Relaxed surfaces of MnFe8 (I4/mmm)

Miller indices refer to the conventional cell with roughly a = 2.9 Å, c = 26.0 Å. A slab's termination, or an adsorbate's site, needn't be the most stable one. Unless it was free, the lattice is the bulk crystal's, which may come from another functional.

A (001) slab (16 Fe and 2 Mn atoms, net moment 0.5 μB), relaxed in r2SCAN with the first 12 atoms held:
18
Lattice="2.8786 0 0 0 2.8786 0 0 0 38.6168" pbc="T T F"
Fe 0 0 11.493
Fe 1.439 1.439 12.91
Fe 0 0 14.319
Fe 1.439 1.439 15.746
Fe 0 0 17.161
Fe 1.439 1.439 18.569
Mn 0 0 20.048
Fe 1.439 1.439 21.579
Fe 0 0 22.973
Fe 1.439 1.439 24.401
Fe 0 0 25.818
Fe 1.439 1.439 27.227
Mn 1.439 1.439 7.048
Fe 0 0 8.662
Fe 1.439 1.439 10.08
Fe 0 0 28.655
Fe 1.439 1.439 30.106
Fe 0 0 31.437

A (001) slab (16 Fe and 2 Mn atoms, net moment 1.9 μB), relaxed in r2SCAN with the first 12 atoms held:
18
Lattice="2.8786 0 0 0 2.8786 0 0 0 38.5649" pbc="T T F"
Fe 1.439 1.439 11.379
Fe 0 0 12.789
Fe 1.439 1.439 14.215
Fe 0 0 15.631
Fe 1.439 1.439 17.038
Mn 0 0 18.517
Fe 1.439 1.439 20.048
Fe 0 0 21.442
Fe 1.439 1.439 22.87
Fe 0 0 24.287
Fe 1.439 1.439 25.696
Fe 0 0 27.123
Fe 0 0 7.182
Fe 1.439 1.439 8.51
Fe 0 0 9.958
Fe 1.439 1.439 28.552
Fe 0 0 29.927
Mn 1.439 1.439 31.488

A (101) slab (64 Fe and 8 Mn atoms, net moment 0.1 μB), relaxed in r2SCAN with the first 26 atoms held:
72
Lattice="2.8786 0 0 0 25.9757 0 0 0 25.7234" pbc="T T F"
Fe 1.439 1.342 10.962
Fe 0 14.33 10.962
Fe 1.439 4.147 11.274
Fe 0 17.134 11.274
Fe 1.439 6.955 11.587
Fe 0 19.943 11.587
Fe 1.439 9.78 11.902
Fe 0 22.768 11.902
Mn 1.439 12.649 12.222
Mn 0 25.637 12.222
Fe 0 2.568 12.546
Fe 1.439 15.555 12.546
Fe 0 5.395 12.862
Fe 1.439 18.383 12.862
Fe 0 8.214 13.176
Fe 1.439 21.201 13.176
Fe 0 11.019 13.489
Fe 1.439 24.007 13.489
Fe 1.439 1.023 13.822
Fe 0 14.011 13.822
Fe 1.439 3.828 14.135
Fe 0 16.815 14.135
Fe 1.439 6.636 14.448
Fe 0 19.624 14.448
Fe 1.439 9.461 14.763
Fe 0 22.449 14.763
Fe 0 6.142 7.238
Fe 0 8.861 7.49
Fe 1.439 21.907 7.519
Fe 0 11.484 7.769
Fe 1.439 24.501 7.78
Fe 1.439 1.733 8.128
Fe 0 14.729 8.146
Fe 1.439 4.45 8.365
Fe 0 17.481 8.461
Fe 0 20.24 8.683
Fe 1.439 7.282 8.753
Fe 1.439 10.08 9.048
Fe 0 23.076 9.065
Mn 0 0.009 9.314
Mn 1.439 12.99 9.304
Fe 0 2.875 9.664
Fe 1.439 15.874 9.672
Fe 0 5.694 9.996
Fe 1.439 18.699 9.983
Fe 0 8.521 10.348
Fe 1.439 21.492 10.323
Fe 0 11.35 10.628
Fe 1.439 24.347 10.636
Mn 1.439 12.323 15.11
Mn 0 25.308 15.099
Fe 0 2.254 15.411
Fe 1.439 15.218 15.385
Fe 0 5.072 15.734
Fe 1.439 18.075 15.721
Fe 0 7.881 16.042
Fe 1.439 20.875 16.04
Fe 0 10.684 16.422
Fe 1.439 23.661 16.41
Fe 1.439 0.702 16.705
Fe 0 13.677 16.729
Fe 1.439 3.527 17.035
Fe 0 16.481 16.967
Fe 1.439 6.274 17.254
Fe 0 19.318 17.352
Fe 1.439 9.123 17.535
Fe 0 22.089 17.553
Mn 1.439 12.016 18.093
Mn 0 25.003 18.068
Fe 0 1.851 18.183
Fe 1.439 14.867 18.198
Fe 1.439 17.627 18.472

A (103) slab (64 Fe and 8 Mn atoms), relaxed in r2SCAN with the first 24 atoms held:
72
Lattice="2.8786 0 0 0 27.2218 0 0 0 24.3132" pbc="T T F"
Fe 1.439 2.739 10.802
Fe 0 7.229 10.786
Mn 1.439 11.765 10.786
Fe 0 16.35 10.802
Fe 1.439 20.84 10.786
Mn 0 25.376 10.786
Fe 0 0.928 11.713
Fe 1.439 5.419 11.698
Fe 0 9.906 11.681
Fe 1.439 14.539 11.713
Fe 0 19.03 11.698
Fe 1.439 23.517 11.681
Fe 0 3.626 12.616
Fe 1.439 8.115 12.6
Fe 0 12.76 12.636
Fe 1.439 17.237 12.616
Fe 0 21.726 12.6
Fe 1.439 26.371 12.636
Fe 1.439 1.826 13.531
Fe 0 6.316 13.516
Mn 1.439 10.852 13.515
Fe 0 15.437 13.531
Fe 1.439 19.926 13.516
Mn 0 24.463 13.515
Fe 1.439 1.16 7.24
Fe 0 5.544 7.248
Fe 1.439 9.958 7.239
Fe 0 14.771 7.24
Fe 1.439 19.155 7.248
Fe 0 23.568 7.239
Mn 1.439 12.715 7.908
Mn 0 26.326 7.908
Fe 1.439 3.68 8.035
Fe 0 17.291 8.035
Fe 0 8.133 8.054
Fe 1.439 21.744 8.054
Fe 0 10.832 8.917
Fe 1.439 24.443 8.917
Fe 0 1.854 8.982
Fe 1.439 6.326 8.977
Fe 1.439 15.465 8.982
Fe 0 19.937 8.977
Fe 1.439 0.057 9.871
Fe 0 4.528 9.883
Fe 1.439 9.028 9.88
Fe 0 13.668 9.871
Fe 1.439 18.139 9.883
Fe 0 22.639 9.88
Fe 0 0.02 14.444
Fe 1.439 4.518 14.431
Fe 1.439 13.631 14.444
Fe 0 18.129 14.431
Fe 0 9.001 14.451
Fe 1.439 22.612 14.451
Fe 1.439 7.182 15.326
Fe 0 20.793 15.326
Fe 0 2.714 15.351
Fe 0 11.84 15.376
Fe 1.439 16.325 15.351
Fe 1.439 25.451 15.376
Fe 1.439 0.909 16.285
Fe 0 5.362 16.286
Fe 0 14.52 16.285
Fe 1.439 18.973 16.286
Mn 1.439 9.932 16.426
Mn 0 23.543 16.426
Fe 1.439 3.508 17.081
Fe 0 7.771 17.091
Fe 1.439 12.651 17.067
Fe 0 17.119 17.081
Fe 1.439 21.382 17.091
Fe 0 26.262 17.067

A (107) slab (80 Fe and 10 Mn atoms), relaxed in r2SCAN with the first 34 atoms held:
90
Lattice="2.8786 0 0 0 32.7487 0 0 0 25.3632" pbc="T T F"
Fe 1.439 6.998 10.628
Fe 0 23.373 10.628
Fe 0 4.997 10.891
Fe 1.439 21.371 10.891
Fe 1.439 2.987 11.148
Fe 0 19.361 11.148
Fe 0 0.99 11.416
Fe 1.439 17.364 11.416
Fe 0 15.362 11.678
Fe 1.439 31.736 11.678
Fe 1.439 13.35 11.934
Fe 0 29.725 11.934
Fe 0 11.366 12.211
Fe 1.439 27.74 12.211
Mn 1.439 9.274 12.404
Mn 0 25.648 12.404
Fe 0 7.222 12.628
Fe 1.439 23.597 12.628
Fe 1.439 5.227 12.897
Fe 0 21.601 12.897
Fe 0 3.226 13.16
Fe 1.439 19.6 13.16
Fe 1.439 1.216 13.417
Fe 0 17.59 13.417
Fe 1.439 15.593 13.685
Fe 0 31.968 13.685
Fe 0 13.591 13.948
Fe 1.439 29.965 13.948
Fe 1.439 11.579 14.203
Fe 0 27.954 14.203
Fe 0 9.595 14.48
Fe 1.439 25.969 14.48
Mn 1.439 7.503 14.673
Mn 0 23.877 14.673
Fe 1.439 2.585 7.254
Fe 0 18.959 7.254
Fe 0 0.606 7.436
Fe 1.439 16.98 7.436
Fe 0 14.995 7.685
Fe 1.439 31.369 7.685
Mn 1.439 12.815 7.811
Mn 0 29.19 7.811
Fe 0 10.647 8.148
Fe 1.439 27.021 8.148
Fe 1.439 8.718 8.392
Fe 0 25.092 8.392
Fe 0 6.735 8.638
Fe 1.439 23.109 8.638
Fe 1.439 4.74 8.855
Fe 0 21.115 8.855
Fe 0 2.774 9.162
Fe 1.439 19.148 9.162
Fe 1.439 0.76 9.424
Fe 0 17.135 9.424
Fe 1.439 15.132 9.652
Fe 0 31.506 9.652
Fe 0 13.147 9.914
Fe 1.439 29.521 9.914
Mn 1.439 11.069 10.132
Mn 0 27.443 10.132
Fe 0 8.989 10.349
Fe 1.439 25.363 10.349
Fe 0 5.421 14.952
Fe 1.439 21.795 14.952
Fe 1.439 3.449 15.163
Fe 0 19.823 15.163
Fe 0 1.442 15.416
Fe 1.439 17.817 15.416
Fe 0 15.824 15.698
Fe 1.439 32.199 15.698
Fe 1.439 13.84 15.944
Fe 0 30.215 15.944
Fe 0 11.847 16.199
Fe 1.439 28.221 16.199
Fe 1.439 9.873 16.475
Fe 0 26.247 16.475
Fe 0 7.92 16.729
Fe 1.439 24.295 16.729
Fe 0 3.589 17.102
Mn 1.439 5.801 17.077
Fe 1.439 19.963 17.102
Mn 0 22.175 17.077
Fe 1.439 1.645 17.421
Fe 0 18.019 17.421
Fe 1.439 16.035 17.688
Fe 0 32.41 17.688
Fe 0 14.029 17.925
Fe 1.439 30.403 17.925
Fe 1.439 12.034 18.103
Fe 0 28.408 18.103

A (105) slab (80 Fe and 10 Mn atoms), relaxed in r2SCAN with the first 34 atoms held:
90
Lattice="2.8786 0 0 0 29.5568 0 0 0 26.5255" pbc="T T F"
Fe 1.439 4.15 11.031
Fe 0 18.929 11.031
Mn 1.439 10.555 11.306
Mn 0 25.334 11.306
Fe 0 2.218 11.601
Fe 1.439 16.997 11.601
Fe 0 8.563 11.843
Fe 1.439 23.341 11.843
Fe 1.439 0.28 12.168
Fe 0 15.058 12.168
Fe 1.439 6.633 12.415
Fe 0 21.411 12.415
Fe 1.439 13.11 12.73
Fe 0 27.888 12.73
Fe 0 4.695 12.982
Fe 1.439 19.474 12.982
Fe 0 11.192 13.308
Fe 1.439 25.97 13.308
Fe 1.439 2.749 13.545
Fe 0 17.527 13.545
Mn 1.439 9.154 13.82
Mn 0 23.932 13.82
Fe 0 0.817 14.116
Fe 1.439 15.595 14.116
Fe 0 7.161 14.357
Fe 1.439 21.94 14.357
Fe 0 13.657 14.683
Fe 1.439 28.435 14.683
Fe 1.439 5.231 14.929
Fe 0 20.009 14.929
Fe 1.439 11.708 15.244
Fe 0 26.487 15.244
Fe 0 3.294 15.496
Fe 1.439 18.072 15.496
Fe 1.439 3.165 7.239
Fe 0 17.943 7.239
Fe 1.439 9.395 7.525
Fe 0 24.173 7.525
Fe 0 1.241 7.721
Fe 1.439 16.019 7.721
Fe 0 7.483 7.996
Fe 1.439 22.262 7.996
Fe 0 14.104 8.265
Fe 1.439 28.882 8.265
Fe 1.439 5.525 8.485
Fe 0 20.304 8.485
Mn 1.439 11.973 8.702
Mn 0 26.751 8.702
Fe 0 3.631 9.099
Fe 1.439 18.41 9.099
Fe 0 9.955 9.321
Fe 1.439 24.733 9.321
Fe 1.439 1.684 9.669
Fe 0 16.462 9.669
Fe 1.439 8.013 9.919
Fe 0 22.791 9.919
Fe 1.439 14.512 10.194
Fe 0 29.29 10.194
Fe 0 6.08 10.465
Fe 1.439 20.858 10.465
Fe 0 12.591 10.758
Fe 1.439 27.369 10.758
Fe 0 9.795 15.825
Fe 1.439 24.574 15.825
Fe 1.439 1.352 16.067
Fe 0 16.13 16.067
Mn 1.439 7.753 16.374
Mn 0 22.531 16.374
Fe 1.439 14.209 16.637
Fe 0 28.988 16.637
Fe 0 5.729 16.879
Fe 1.439 20.508 16.879
Fe 0 12.269 17.18
Fe 1.439 27.047 17.18
Fe 1.439 3.798 17.44
Fe 0 18.577 17.44
Fe 1.439 10.336 17.758
Fe 0 25.114 17.758
Fe 0 1.861 18.033
Fe 1.439 16.639 18.033
Fe 0 8.44 18.344
Fe 1.439 23.218 18.344
Fe 0 14.688 18.587
Fe 1.439 29.466 18.587
Mn 1.439 6.32 18.947
Mn 0 21.098 18.947
Fe 1.439 12.729 19.027
Fe 0 27.507 19.027
Fe 0 4.098 19.274
Fe 1.439 18.876 19.274

A (100) slab (64 Fe and 8 Mn atoms), relaxed in r2SCAN:
72
Lattice="2.8786 0 0 0 25.8157 0 0 0 24.355" pbc="T T F"
Mn 0 0.033 6.974
Fe 0 2.899 7.201
Fe 0 5.726 7.228
Fe 0 8.519 7.202
Fe 0 11.233 7.184
Fe 0 14.479 7.171
Fe 0 17.238 7.213
Fe 0 20.056 7.227
Fe 0 22.919 7.22
Fe 1.439 1.526 8.513
Mn 1.439 12.893 8.516
Fe 1.439 24.342 8.488
Fe 1.439 4.338 8.597
Fe 1.439 7.163 8.604
Fe 1.439 9.971 8.591
Fe 1.439 15.793 8.565
Fe 1.439 18.653 8.571
Fe 1.439 21.509 8.576
Mn 0 0.002 9.971
Fe 0 2.901 10.032
Fe 0 11.426 10.02
Fe 0 14.398 10.01
Fe 0 17.232 10.029
Fe 0 20.076 10.025
Fe 0 22.946 10.009
Fe 0 5.75 10.056
Fe 0 8.573 10.068
Fe 1.439 15.794 11.448
Fe 1.439 18.656 11.444
Fe 1.439 21.52 11.447
Fe 1.439 24.347 11.432
Fe 1.439 1.507 11.454
Fe 1.439 4.321 11.485
Fe 1.439 7.162 11.494
Fe 1.439 10.028 11.464
Mn 1.439 12.892 11.46
Fe 0 2.886 12.909
Fe 0 5.748 12.913
Fe 0 8.611 12.909
Fe 0 11.438 12.924
Fe 0 14.415 12.901
Fe 0 17.229 12.871
Fe 0 20.071 12.861
Fe 0 22.937 12.891
Mn 0 25.803 12.895
Fe 1.439 1.49 14.347
Fe 1.439 4.324 14.328
Fe 1.439 7.167 14.331
Fe 1.439 10.037 14.346
Fe 1.439 15.809 14.324
Fe 1.439 18.658 14.3
Fe 1.439 21.481 14.286
Fe 1.439 24.335 14.334
Mn 1.439 12.911 14.384
Fe 0 2.884 15.792
Fe 0 5.744 15.785
Fe 0 8.6 15.779
Fe 0 14.434 15.843
Fe 0 17.245 15.759
Fe 0 20.071 15.751
Fe 0 22.879 15.763
Mn 0 25.799 15.839
Fe 0 11.433 15.865
Fe 1.439 4.328 17.144
Fe 1.439 7.147 17.129
Fe 1.439 10.01 17.134
Fe 1.439 18.635 17.127
Fe 1.439 1.569 17.185
Fe 1.439 15.807 17.155
Fe 1.439 21.428 17.153
Fe 1.439 24.139 17.173
Mn 1.439 12.939 17.38

A (102) slab (64 Fe and 8 Mn atoms, net moment 0.4 μB), relaxed in r2SCAN with the first 28 atoms held:
72
Lattice="2.8786 0 0 0 26.4499 0 0 0 25.3784" pbc="T T F"
Mn 0 25.804 10.578
Fe 1.439 6.674 10.736
Fe 0 14.073 10.911
Fe 1.439 21.291 11.046
Fe 0 2.208 11.214
Fe 1.439 9.448 11.354
Fe 0 16.827 11.525
Fe 1.439 24.047 11.661
Fe 0 4.985 11.834
Mn 1.439 12.265 11.983
Fe 0 19.586 12.141
Fe 1.439 0.534 12.316
Fe 0 7.753 12.451
Fe 1.439 15.12 12.619
Fe 0 22.36 12.759
Fe 1.439 3.289 12.93
Fe 0 10.509 13.065
Fe 1.439 17.897 13.239
Mn 0 25.177 13.387
Fe 1.439 6.048 13.545
Fe 0 13.446 13.721
Fe 1.439 20.665 13.856
Fe 0 1.582 14.024
Fe 1.439 8.822 14.164
Fe 0 16.201 14.335
Fe 1.439 23.42 14.47
Fe 0 4.359 14.643
Mn 1.439 11.639 14.792
Fe 0 23.654 7.24
Fe 1.439 4.568 7.428
Fe 0 11.73 7.617
Mn 0 0.054 7.652
Fe 1.439 19.249 7.709
Fe 1.439 7.293 7.998
Fe 0 14.819 8.121
Fe 1.439 21.915 8.233
Fe 0 2.773 8.37
Fe 1.439 9.966 8.476
Fe 0 17.453 8.657
Fe 1.439 24.692 8.806
Fe 0 5.584 9.032
Mn 1.439 13.026 9.157
Fe 0 20.206 9.342
Fe 1.439 1.158 9.497
Fe 0 8.35 9.651
Fe 1.439 15.754 9.789
Fe 0 22.995 9.956
Fe 1.439 3.893 10.131
Fe 0 11.142 10.165
Fe 1.439 18.503 10.42
Fe 0 18.977 14.959
Fe 1.439 26.367 15.133
Fe 0 7.132 15.251
Fe 1.439 14.495 15.429
Fe 0 21.718 15.586
Fe 1.439 2.663 15.742
Fe 0 9.863 15.901
Fe 1.439 17.273 16.052
Mn 0 24.54 16.226
Fe 1.439 5.416 16.343
Fe 0 12.806 16.547
Fe 1.439 20.033 16.726
Fe 0 0.977 16.885
Fe 1.439 8.21 16.993
Fe 0 15.568 17.167
Fe 1.439 22.656 17.219
Fe 0 3.679 17.4
Mn 1.439 10.981 17.718
Fe 0 18.248 17.682
Fe 0 6.422 17.945
Fe 1.439 25.718 17.876
Fe 1.439 13.785 18.14
